Relaxed point defects in As2GaIn (F-43m)

Each is one defect in a periodic cell, named by the atoms that it adds and removes. Nearby atoms may have rearranged, and its site needn't be the most stable one. Unless it was free, the lattice is the bulk crystal's, which may come from another functional.

One interstitial In atom (As32Ga16In17, charge +3), loosely relaxed in r2SCAN+rVV10:
65
Lattice="0 11.7443 0 -11.7443 0 0 0 0 11.7443" pbc="T T T"
As -5.855 0.036 0.017
As -11.705 5.888 0.017
As -8.856 2.891 0.08
As -2.933 8.814 0.099
Ga -7.368 4.374 1.31
Ga -10.309 1.437 1.438
In -4.204 1.399 1.376
Ga -4.397 7.351 1.419
In -10.333 7.53 1.379
In -1.451 4.418 1.461
In -7.328 10.295 1.464
Ga -1.482 10.258 1.477
As -8.854 0.08 2.895
As -11.664 2.893 2.894
As -5.962 2.86 2.862
As -8.877 5.777 2.872
As -2.913 6.03 2.874
As -5.718 8.831 2.877
As -0.134 8.831 2.971
As -2.907 11.604 2.975
Ga -7.372 1.306 4.385
In -1.471 1.478 4.411
Ga -10.437 4.374 4.386
In -4.213 4.408 4.379
Ga -1.472 7.33 4.39
In -7.334 7.527 4.386
In -10.268 10.271 4.41
Ga -4.416 10.27 4.389
In -7.308 4.419 4.45
As -2.918 8.826 5.714
As -8.897 2.85 5.805
As -11.725 0.019 5.875
As -5.799 5.943 5.92
As -0.047 5.869 5.886
As -5.877 11.697 5.886
As -2.936 2.894 6.019
As -8.851 8.809 6.019
Ga -4.411 1.429 7.339
Ga -1.493 4.387 7.343
Ga -10.316 7.336 7.34
Ga -7.357 10.25 7.344
In -1.469 10.278 7.34
In -10.363 1.374 7.53
In -7.336 4.413 7.518
In -4.254 7.483 7.463
As -2.94 0.108 8.8
As -5.726 2.896 8.82
As -0.149 2.966 8.841
As -2.922 5.742 8.825
As -8.851 6.022 8.822
As -11.638 8.807 8.801
As -6 8.818 8.82
As -8.773 11.593 8.847
In -7.337 1.477 10.273
Ga -1.484 1.455 10.266
In -10.27 4.405 10.268
Ga -4.413 4.405 10.258
Ga -7.337 7.333 10.258
In -1.456 7.347 10.28
Ga -10.29 10.26 10.268
In -4.4 10.286 10.276
As -2.898 2.991 11.59
As -8.752 8.847 11.59
As -5.866 5.878 11.711
As -0.027 11.717 11.733

As in place of one In atom (As65Ga32In31, charge +2), relaxed in r2SCAN+rVV10:
128
Lattice="-11.7443 0 11.7443 0 11.7443 11.7443 -11.7443 11.7443 0" pbc="T T T"
As -0.002 0.001 0.001
As -5.88 5.869 0.025
In -4.398 4.392 4.398
In -7.347 7.34 4.399
In -10.259 10.256 4.395
In -13.225 13.226 4.399
As -5.884 0.032 5.864
As -11.722 5.869 5.868
As -5.869 5.869 5.871
As -0.008 5.873 5.868
As -11.767 11.715 5.861
As -5.878 11.744 5.868
As -8.802 8.806 5.989
As -14.677 14.683 5.989
In -7.345 4.396 7.343
Ga -10.252 7.345 7.345
In -4.396 7.346 7.348
Ga -7.342 10.272 7.345
Ga -16.146 13.238 7.344
In -10.274 13.211 7.344
Ga -13.22 16.149 7.346
In -13.216 10.269 7.404
As -8.804 5.985 8.807
As -11.603 8.808 8.812
As -5.991 8.806 8.802
As -8.809 11.625 8.802
As -14.68 11.885 8.807
As -17.502 14.684 8.81
As -11.863 14.679 8.798
As -14.683 17.496 8.807
In -10.258 4.393 10.261
Ga -7.344 7.35 10.265
In -13.216 7.403 10.273
In -16.079 10.264 10.269
Ga -10.265 10.288 10.283
In -4.397 10.257 10.262
In -19.088 13.224 10.263
Ga -13.208 13.23 10.279
In -7.363 13.205 10.281
Ga -16.146 16.149 10.27
In -10.279 16.122 10.278
In -13.225 19.085 10.264
As -8.811 8.804 11.622
As -14.69 14.681 11.624
As -11.763 5.861 11.722
As -5.877 5.874 11.737
As -17.621 11.715 11.717
As -11.748 11.748 11.744
As -5.862 11.74 11.74
As -11.743 17.621 11.742
As -14.676 8.805 11.889
As -20.549 14.676 11.864
As -8.811 14.674 11.864
As -14.675 20.553 11.859
In -13.226 4.395 13.227
Ga -16.145 7.344 13.24
In -10.273 7.35 13.214
In -19.09 10.257 13.224
Ga -13.207 10.286 13.227
In -7.363 10.28 13.205
Ga -22.017 13.215 13.215
In -16.141 13.211 13.213
Ga -10.278 13.216 13.215
In -4.401 13.216 13.223
In -13.209 16.126 13.206
Ga -7.361 16.132 13.227
Ga -19.083 16.151 13.21
Ga -16.146 19.091 13.19
In -10.267 19.089 13.221
Ga -13.22 22.011 13.219
As -14.68 5.983 14.684
As -17.503 8.806 14.687
As -11.866 8.802 14.678
As -14.688 11.624 14.682
As -20.553 11.859 14.676
As -8.814 11.861 14.675
As -23.37 14.677 14.681
As -17.733 14.697 14.691
As -11.63 14.676 14.681
As -5.988 14.681 14.678
As -20.538 17.496 14.696
As -8.81 17.499 14.682
As -14.685 17.73 14.654
As -11.885 20.547 14.704
As -17.505 20.551 14.657
As -14.68 23.344 14.711
Ga -13.224 7.349 16.144
Ga -16.147 10.272 16.147
In -10.281 10.276 16.126
Ga -19.087 13.216 16.144
In -13.21 13.204 16.13
Ga -7.364 13.232 16.127
In -16.085 16.131 16.135
Ga -10.266 16.133 16.132
Ga -22.025 16.151 16.149
Ga -13.215 19.02 16.143
In -19.098 19.141 16.135
Ga -16.221 22.025 16.145
As -14.687 8.807 17.496
As -20.542 14.696 17.495
As -8.812 14.682 17.502
As -11.745 11.739 17.625
As -14.746 20.496 17.569
As -14.681 14.655 17.737
As -17.555 17.675 17.676
As -20.575 20.548 17.731
Ga -13.214 16.148 19.022
Ga -19.087 22.021 19.016
In -13.226 10.258 19.089
Ga -16.146 13.189 19.09
In -10.267 13.217 19.09
In -19.098 16.131 19.143
Ga -22.044 19.089 19.088
As -16.158 19.07 19.071
As -11.882 14.702 20.55
As -14.744 17.572 20.497
As -20.577 17.729 20.546
As -17.661 20.489 20.488
As -14.678 11.854 20.554
As -17.502 14.655 20.553
As -23.377 20.554 20.557
As -20.523 23.343 20.553
Ga -13.224 13.218 22.009
Ga -16.219 16.144 22.026
Ga -19.092 19.019 22.019
Ga -22.017 22.012 22.013
As -20.531 20.548 23.347
As -14.683 14.701 23.352

Ga in place of one As atom (As63Ga33In32, charge -2), relaxed in r2SCAN+rVV10:
128
Lattice="-11.7443 0 11.7443 0 11.7443 11.7443 -11.7443 11.7443 0" pbc="T T T"
In -4.393 4.391 4.394
In -7.35 7.349 4.394
In -10.266 10.267 4.354
In -13.22 13.22 4.364
As -5.872 0.012 5.87
As -11.741 5.878 5.869
As -5.871 5.871 5.87
As -0.005 5.878 5.872
As -11.74 11.743 5.856
As -8.812 8.818 5.981
As -14.67 14.677 5.988
In -7.35 4.392 7.349
Ga -10.265 7.346 7.339
In -4.394 7.349 7.349
In -13.215 10.269 7.333
Ga -7.339 10.272 7.337
Ga -16.145 13.226 7.342
In -10.265 13.219 7.333
Ga -13.22 16.153 7.341
As -8.813 5.986 8.811
As -11.63 8.807 8.808
As -5.983 8.818 8.809
As -8.806 11.63 8.805
As -14.68 11.858 8.803
As -17.501 14.677 8.816
As -11.856 14.682 8.801
As -14.672 17.507 8.815
In -10.264 4.358 10.266
In -13.217 7.333 10.27
Ga -7.341 7.346 10.262
In -16.146 10.265 10.267
Ga -10.271 10.275 10.269
In -4.356 10.264 10.266
In -19.122 13.217 10.268
Ga -13.22 13.224 10.266
In -7.333 13.219 10.266
In -10.262 16.148 10.263
Ga -16.147 16.154 10.267
In -13.215 19.126 10.267
As -8.809 8.808 11.627
As -14.684 14.684 11.627
As -17.619 5.879 11.746
As -11.742 5.855 11.743
As -5.871 5.878 11.738
As -17.624 11.74 11.741
As -5.856 11.743 11.74
As -11.745 11.751 11.743
As -11.739 17.624 11.738
Ga -11.743 23.482 11.743
As -14.677 8.806 11.859
As -20.54 14.684 11.889
As -8.802 14.682 11.858
As -14.679 20.546 11.893
Ga -22.08 13.165 13.148
In -13.222 4.361 13.222
Ga -16.149 7.346 13.223
In -10.268 7.335 13.217
In -19.128 10.266 13.215
Ga -13.217 10.274 13.217
In -7.335 10.269 13.214
In -16.15 13.217 13.218
Ga -10.268 13.223 13.219
In -4.364 13.221 13.221
Ga -19.083 16.15 13.193
In -13.216 16.151 13.215
Ga -7.342 16.154 13.219
Ga -16.144 19.089 13.195
In -10.267 19.128 13.214
Ga -13.161 22.086 13.156
As -14.677 5.986 14.674
As -17.507 8.817 14.675
As -11.858 8.807 14.677
As -14.681 11.629 14.682
As -20.554 11.894 14.672
As -8.805 11.858 14.679
As -23.343 14.684 14.686
As -17.739 14.683 14.677
As -11.63 14.683 14.683
As -5.988 14.678 14.67
As -20.55 17.49 14.68
As -8.817 17.508 14.671
As -14.681 17.738 14.68
As -17.493 20.551 14.683
As -11.893 20.551 14.674
As -14.69 23.343 14.69
Ga -13.225 7.347 16.146
Ga -16.151 10.272 16.148
In -10.265 10.265 16.148
Ga -19.089 13.197 16.138
Ga -7.344 13.227 16.144
In -16.13 16.13 16.134
Ga -22.04 16.151 16.146
Ga -10.269 16.154 16.146
In -19.093 19.092 16.133
Ga -13.194 19.091 16.14
Ga -16.15 22.039 16.148
In -13.218 13.217 16.153
As -14.677 8.818 17.504
As -20.551 14.685 17.485
As -8.818 14.678 17.499
As -14.683 20.552 17.489
As -17.617 11.75 17.614
As -11.741 11.74 17.625
As -17.61 17.615 17.61
As -14.676 14.682 17.743
As -20.544 20.548 17.737
In -13.217 10.265 19.127
Ga -16.141 13.195 19.089
In -10.266 13.217 19.123
In -19.09 16.133 19.089
Ga -13.19 16.149 19.085
Ga -22.033 19.089 19.085
In -16.129 19.092 19.093
Ga -19.08 22.035 19.081
As -11.887 14.682 20.544
As -20.544 17.737 20.542
As -17.734 20.549 20.542
As -20.538 23.341 20.539
As -14.676 11.891 20.553
As -17.488 14.684 20.55
As -14.679 17.488 20.551
As -23.335 20.549 20.551
Ga -16.148 16.151 22.038
Ga -19.085 19.09 22.029
Ga -13.153 13.162 22.08
Ga -22.071 22.088 22.069
As -14.688 14.685 23.342
As -20.551 20.55 23.331

In in place of one As atom (As63Ga32In33, charge -2), relaxed in r2SCAN+rVV10:
128
Lattice="-11.7443 0 11.7443 0 11.7443 11.7443 -11.7443 11.7443 0" pbc="T T T"
As -5.874 5.878 0.005
In -4.393 4.392 4.394
In -7.35 7.35 4.395
In -10.269 10.269 4.36
In -13.219 13.217 4.369
As -5.871 0.016 5.87
As -11.74 5.877 5.869
As -5.872 5.871 5.871
As -0.008 5.877 5.873
As -11.74 11.744 5.863
As -8.812 8.817 5.983
As -14.671 14.678 5.989
In -7.35 4.393 7.349
Ga -10.265 7.345 7.339
In -4.394 7.349 7.349
In -13.218 10.267 7.336
Ga -7.339 10.272 7.337
Ga -16.146 13.227 7.342
In -10.262 13.223 7.335
Ga -13.22 16.154 7.341
As -8.814 5.986 8.811
As -11.629 8.808 8.808
As -5.984 8.817 8.809
As -8.806 11.63 8.805
As -14.68 11.86 8.803
As -17.502 14.677 8.817
As -11.858 14.683 8.801
As -14.673 17.506 8.815
In -10.268 4.361 10.27
In -13.22 7.336 10.267
Ga -7.342 7.345 10.262
In -16.145 10.264 10.264
Ga -10.271 10.275 10.269
In -4.362 10.267 10.269
In -19.121 13.214 10.27
Ga -13.219 13.224 10.266
In -7.336 13.222 10.264
In -10.259 16.146 10.26
Ga -16.148 16.153 10.267
In -13.213 19.12 10.271
As -8.809 8.809 11.626
As -14.684 14.684 11.627
As -11.742 5.863 11.743
As -5.871 5.877 11.735
As -17.618 11.742 11.741
As -5.863 11.744 11.741
As -11.745 11.751 11.743
As -11.738 17.617 11.739
In -11.743 23.481 11.744
As -14.678 8.807 11.861
As -20.516 14.71 11.89
As -8.802 14.682 11.859
As -14.705 20.521 11.891
In -13.22 4.367 13.219
Ga -16.149 7.347 13.223
In -10.266 7.337 13.22
In -19.123 10.27 13.212
Ga -13.217 10.274 13.218
In -7.338 10.267 13.217
Ga -22.009 13.24 13.224
In -16.148 13.221 13.221
Ga -10.269 13.224 13.219
In -4.369 13.218 13.22
In -13.219 16.15 13.219
Ga -19.07 16.164 13.197
Ga -7.342 16.155 13.22
Ga -16.158 19.076 13.196
In -10.27 19.123 13.212
Ga -13.236 22.014 13.229
As -14.677 5.988 14.675
As -17.507 8.818 14.676
As -11.859 8.807 14.678
As -14.682 11.629 14.682
As -20.532 11.892 14.696
As -8.805 11.86 14.679
As -23.346 14.71 14.713
As -17.74 14.684 14.68
As -11.629 14.684 14.684
As -5.989 14.679 14.671
As -20.55 17.491 14.682
As -8.817 17.507 14.672
As -14.683 17.739 14.682
As -17.495 20.549 14.684
As -11.891 20.527 14.699
As -14.718 23.343 14.718
Ga -13.225 7.347 16.147
Ga -16.151 10.272 16.149
In -10.263 10.263 16.147
Ga -7.344 13.228 16.145
In -16.13 16.129 16.134
Ga -10.269 16.155 16.147
In -19.095 19.092 16.133
Ga -19.078 13.195 16.151
In -13.221 13.22 16.151
Ga -22.039 16.165 16.159
Ga -13.194 19.079 16.153
Ga -16.165 22.035 16.163
As -14.678 8.818 17.504
As -20.549 14.687 17.485
As -8.819 14.678 17.5
As -14.684 20.55 17.49
As -17.617 11.748 17.615
As -11.741 11.741 17.62
As -17.609 17.615 17.61
As -14.679 14.682 17.745
As -20.543 20.546 17.736
In -13.214 10.269 19.123
Ga -16.154 13.194 19.078
In -10.269 13.213 19.122
In -19.089 16.133 19.089
Ga -13.193 16.161 19.074
Ga -22.033 19.076 19.072
In -16.129 19.092 19.094
Ga -19.064 22.031 19.065
As -14.7 11.889 20.531
As -17.488 14.686 20.549
As -11.887 14.706 20.521
As -20.542 17.738 20.541
As -23.338 20.523 20.526
As -17.733 20.546 20.542
As -20.511 23.339 20.512
As -14.681 17.489 20.55
Ga -13.228 13.236 22.01
Ga -16.161 16.165 22.037
Ga -19.072 19.076 22.03
Ga -22 22.014 21.997
As -14.714 14.71 23.344
As -20.526 20.525 23.334
